Relaxed structures: I4/mcm Ta2B(101) on F-43m BAs(110)

3 cells of Ta2B(101) on 4 of BAs(110), with [1-1-1] along [001]; the film is strained by +3.5% and −4.3% in the plane and +0.4% along its normal. The learned potential PET-MAD placed the film on the substrate, for up to three pairs of terminations. DFT then relaxed up to 6 Å on each side of the interface, with the rest of the substrate held and the rest of the film rigid, and the same atoms of each slab alone.

The interface (56 As, 77 B and 42 Ta atoms), relaxed in r2SCAN+rVV10:
175
Lattice="0 4.7805 0 -13.5212 0 0 0 0 50.4" pbc="T T F"
As -10.144 1.116 7.449
As -6.764 1.116 7.449
As -3.384 1.116 7.449
As -0.004 1.116 7.449
B -11.834 2.119 7.976
B -8.454 2.119 7.976
B -5.073 2.119 7.976
B -1.693 2.119 7.976
As -11.831 3.611 9.29
As -8.451 3.611 9.29
As -5.071 3.611 9.29
As -1.69 3.611 9.29
B -10.142 4.776 9.275
B -6.762 4.776 9.275
B -3.381 4.776 9.275
B -0.001 4.776 9.275
As -13.519 1.188 10.976
As -10.138 1.188 10.976
As -6.758 1.188 10.976
As -3.378 1.188 10.976
B -11.829 2.383 10.993
B -8.448 2.383 10.993
B -5.068 2.383 10.993
B -1.688 2.383 10.993
B -10.141 0 12.668
B -6.761 0 12.668
B -3.38 0 12.668
B 0 0 12.668
As -11.831 3.585 12.668
As -8.451 3.585 12.668
As -5.07 3.585 12.668
As -1.69 3.585 12.668
As -10.141 1.195 14.359
As -6.761 1.195 14.359
As -3.38 1.195 14.359
As 0 1.195 14.359
B -11.831 2.39 14.359
B -8.451 2.39 14.359
B -5.07 2.39 14.359
B -1.69 2.39 14.359
B -10.141 0 16.049
B -6.761 0 16.049
B -3.38 0 16.049
B 0 0 16.049
As -11.831 3.585 16.049
As -8.451 3.585 16.049
As -5.07 3.585 16.049
As -1.69 3.585 16.049
As -10.141 1.195 17.739
As -6.761 1.195 17.739
As -3.38 1.195 17.739
As 0 1.195 17.739
B -11.831 2.39 17.739
B -8.451 2.39 17.739
B -5.07 2.39 17.739
B -1.69 2.39 17.739
B -10.141 0 19.429
B -6.761 0 19.429
B -3.38 0 19.429
B 0 0 19.429
As -11.831 3.585 19.429
As -8.451 3.585 19.429
As -5.07 3.585 19.429
As -1.69 3.585 19.429
As -10.141 1.195 21.119
As -6.761 1.195 21.119
As -3.38 1.195 21.119
As 0 1.195 21.119
B -11.831 2.39 21.119
B -8.451 2.39 21.119
B -5.07 2.39 21.119
B -1.69 2.39 21.119
B -10.141 0 22.809
B -6.761 0 22.809
B -3.38 0 22.809
B 0 0 22.809
As -11.831 3.585 22.809
As -8.451 3.585 22.809
As -5.07 3.585 22.809
As -1.69 3.585 22.809
As -10.141 1.195 24.5
As -6.761 1.195 24.5
As -3.38 1.195 24.5
As 0 1.195 24.5
B -11.831 2.39 24.5
B -8.451 2.39 24.5
B -5.07 2.39 24.5
B -1.69 2.39 24.5
B -6.752 0.009 26.238
As -11.836 3.581 26.181
As -8.433 3.596 26.202
As -5.075 3.579 26.17
As -1.692 3.601 26.155
B -10.138 4.777 26.192
B -3.39 4.77 26.173
B -0.001 4.773 26.187
B -5.046 2.376 27.836
B -1.692 2.368 27.76
As -10.113 1.239 27.854
As -3.357 1.179 27.864
As -0.04 1.183 27.897
B -11.858 2.372 27.866
B -8.434 2.413 27.888
As -6.753 1.191 28.008
B -9.987 0.194 29.549
As -11.969 3.647 29.458
As -4.947 3.634 29.465
B -0.14 0.007 29.607
B -3.298 0.082 29.632
As -1.746 3.403 29.577
As -8.459 3.45 29.7
B -6.711 0.053 29.892
Ta -1.712 1.126 31.211
Ta -6.307 2.686 31.366
Ta -10.564 4.235 31.468
B -6.857 0.402 31.663
Ta -13.437 3.435 31.699
Ta -4.46 0.147 31.822
Ta -8.969 1.743 31.82
B -2.249 3.452 31.946
B -11.216 1.819 31.973
Ta -12.88 0.902 33.145
B -1.46 2.432 33.249
Ta -3.846 2.474 33.159
Ta -8.34 4.056 33.219
B -10.489 0.793 33.416
B -5.914 3.859 33.446
Ta -1.95 0.012 33.762
Ta -6.469 1.484 33.789
Ta -10.999 3.137 33.86
Ta -4.354 0.075 34.999
Ta -8.867 1.638 35.026
Ta -13.413 3.23 35.006
B -4.931 2.504 35.337
B -0.388 0.859 35.389
B -9.398 4.039 35.41
Ta -11.538 0.672 35.643
Ta -2.516 2.274 35.622
Ta -7.015 3.848 35.645
Ta -6.42 1.387 36.893
Ta -10.927 2.98 36.893
Ta -1.913 4.574 36.893
B -4.001 1.157 37.199
B -8.508 2.75 37.199
B -13.015 4.344 37.199
Ta -9.101 0.39 37.507
Ta -0.087 1.984 37.507
Ta -4.594 3.577 37.507
Ta -11.47 0.628 38.774
Ta -2.456 2.222 38.774
Ta -6.963 3.815 38.774
B -7.614 1.528 38.957
B -12.121 3.121 38.957
B -3.107 4.715 38.957
Ta -5.18 1.189 39.388
Ta -9.687 2.783 39.388
Ta -0.673 4.376 39.388
Ta -8.927 0.294 40.584
Ta -13.434 1.888 40.584
Ta -4.42 3.481 40.584
B -10.974 1.512 41.057
B -1.96 3.105 41.057
B -6.467 4.699 41.057
Ta -2.707 0.841 41.241
Ta -7.215 2.434 41.241
Ta -11.722 4.028 41.241
Ta -5.124 1.144 42.505
Ta -9.631 2.737 42.505
Ta -0.617 4.331 42.505
B -10.231 0.51 42.553
B -1.217 2.103 42.553
B -5.724 3.697 42.553
Ta -7.791 0.106 43.015
Ta -12.298 1.699 43.015
Ta -3.284 3.293 43.015

The strained slab of I4/mcm Ta2B(101) alone (21 B and 42 Ta atoms), relaxed in r2SCAN+rVV10:
63
Lattice="0 4.7805 0 -13.5212 0 0 0 0 25.6" pbc="T T F"
Ta -1.728 1.058 6.976
Ta -6.235 2.652 6.976
Ta -10.742 4.245 6.976
Ta -4.412 0.06 7.518
B -6.697 0.184 7.463
Ta -8.919 1.653 7.517
B -11.204 1.777 7.463
Ta -13.426 3.247 7.517
B -2.19 3.371 7.462
Ta -12.879 0.819 8.747
Ta -3.864 2.413 8.747
Ta -8.371 4.006 8.747
B -10.503 0.763 8.951
B -1.489 2.356 8.951
B -5.996 3.95 8.951
Ta -6.473 1.514 9.405
Ta -10.981 3.108 9.405
Ta -1.966 4.701 9.405
Ta -8.884 1.586 10.606
Ta -13.391 3.18 10.606
Ta -4.377 4.773 10.606
B -0.399 0.818 10.992
B -4.906 2.411 10.992
B -9.413 4.005 10.992
Ta -11.531 0.624 11.238
Ta -2.517 2.218 11.238
Ta -7.024 3.811 11.238
Ta -6.427 1.341 12.494
Ta -10.934 2.934 12.494
Ta -1.92 4.528 12.494
B -4.008 1.111 12.801
B -8.515 2.704 12.801
B -13.022 4.298 12.801
Ta -9.108 0.344 13.108
Ta -0.094 1.938 13.108
Ta -4.601 3.531 13.108
Ta -11.477 0.582 14.376
Ta -2.463 2.176 14.376
Ta -6.97 3.769 14.376
B -7.621 1.482 14.559
B -12.128 3.075 14.559
B -3.114 4.669 14.559
Ta -5.187 1.143 14.989
Ta -9.694 2.737 14.989
Ta -0.68 4.33 14.989
Ta -8.934 0.248 16.186
Ta -13.442 1.841 16.186
Ta -4.428 3.435 16.186
B -10.982 1.466 16.659
B -1.967 3.059 16.659
B -6.475 4.652 16.659
Ta -2.715 0.795 16.843
Ta -7.222 2.388 16.843
Ta -11.729 3.982 16.843
Ta -5.131 1.098 18.106
Ta -9.638 2.692 18.106
Ta -0.624 4.285 18.106
B -10.238 0.464 18.155
B -1.224 2.057 18.155
B -5.731 3.651 18.155
Ta -7.798 0.06 18.617
Ta -12.305 1.653 18.617
Ta -3.291 3.247 18.617
